Relaxed structures: Pm-3m LaB6(111) on P-6m2 WC(11-20)

1 cell of LaB6(111) on 2 of WC(11-20), with [1-10] along [0001]; the film is strained by −1.0% and −3.4% in the plane and +1.7% along its normal. The learned potential PET-MAD placed the film on the substrate, for up to three pairs of terminations. DFT then relaxed up to 6 Å on each side of the interface, with the rest of the substrate held and the rest of the film rigid, and the same atoms of each slab alone.

The interface (30 B, 16 C, 5 La and 16 W atoms), relaxed in r2SCAN+rVV10:
67
Lattice="-5.6658 0 0 -2.8329 -5.0315 0 0 0 35.84" pbc="T T F"
C -7.081 -4.07 6.686
C -4.248 -4.07 6.686
W -5.666 -2.609 6.654
W -2.833 -2.609 6.654
W -5.665 -5.025 7.95
W -2.832 -5.025 7.95
C -4.25 -1.667 7.982
C -1.417 -1.667 7.982
C -7.084 -4.196 9.451
C -4.251 -4.196 9.451
W -5.666 -2.506 9.451
W -2.833 -2.506 9.451
C -4.252 -1.681 10.901
C -1.419 -1.681 10.901
W -5.665 0 10.896
W -2.832 0 10.896
C -7.081 -4.187 12.341
C -4.25 -4.19 12.345
W -5.666 -2.514 12.359
W -2.833 -2.514 12.358
W -5.666 -5.025 13.783
W -2.833 -5.025 13.79
C -4.242 -1.673 13.816
C -1.418 -1.671 13.801
C -7.093 -4.179 15.244
C -4.257 -4.162 15.261
W -5.667 -2.507 15.289
W -2.819 -2.5 15.288
C -1.419 -1.55 16.576
W -0.03 -0.044 16.634
C -4.224 -1.602 16.683
W -2.866 -0.008 16.666
B -4.059 -1.293 18.302
B -7.531 -4.684 18.564
B -5.914 -4.883 18.801
La -6.782 -2.032 19.069
B -3.962 -2.557 19.493
B -3.041 -4.016 19.553
B -4.761 -4.12 19.664
B -4.757 -2.994 21.021
B -3.038 -2.963 20.998
B -3.848 -4.499 21.064
La -3.886 -0.128 21.513
B -5.854 -2.311 22.048
B -1.928 -2.293 22.032
B -1.038 -0.789 22.06
B -6.724 -2.818 23.48
B -5.859 -1.301 23.486
B -1.929 -1.307 23.48
La -3.891 -3.472 23.997
B -6.705 -4.14 24.487
B -4.761 -0.603 24.492
B -3.042 -0.638 24.493
B -7.586 -4.636 25.935
B -5.86 -4.642 25.936
B -3.896 -1.12 25.94
La -1.056 -1.791 26.413
B -4.744 -3.957 26.942
B -3.036 -3.952 26.941
B -3.894 -2.458 26.933
B -3.89 -4.434 28.423
B -4.735 -2.956 28.417
B -3.046 -2.954 28.415
La -3.893 -0.095 28.779
B -5.925 -2.213 29.206
B -1.855 -2.216 29.207
B -1.059 -0.826 29.206

The strained slab of Pm-3m LaB6(111) alone (30 B and 5 La atoms), relaxed in r2SCAN+rVV10:
35
Lattice="-5.6658 0 0 -2.8329 -5.0315 0 0 0 24" pbc="T T F"
B -7.503 -4.723 6.731
B -5.899 -4.721 6.734
B -3.866 -1.081 6.737
La -1.036 -1.803 7.211
B -4.728 -3.987 7.582
B -3.008 -3.988 7.578
B -3.865 -2.487 7.57
B -3.869 -4.49 9.039
B -4.734 -2.97 9.03
B -2.998 -2.976 9.031
La -3.869 -0.113 9.586
B -5.827 -2.291 10.062
B -1.905 -2.298 10.062
B -1.038 -0.772 10.057
B -6.695 -2.795 11.498
B -5.84 -1.272 11.493
B -1.911 -1.285 11.492
La -3.87 -3.45 12.012
B -6.685 -4.118 12.502
B -4.74 -0.582 12.507
B -3.022 -0.616 12.508
B -7.566 -4.615 13.95
B -5.84 -4.621 13.95
B -3.876 -1.099 13.955
La -1.036 -1.769 14.428
B -3.874 -2.436 14.948
B -4.724 -3.936 14.957
B -3.016 -3.93 14.956
B -3.869 -4.413 16.438
B -4.714 -2.935 16.432
B -3.025 -2.933 16.43
La -3.872 -0.073 16.794
B -5.904 -2.191 17.221
B -1.834 -2.194 17.222
B -1.038 -0.804 17.221
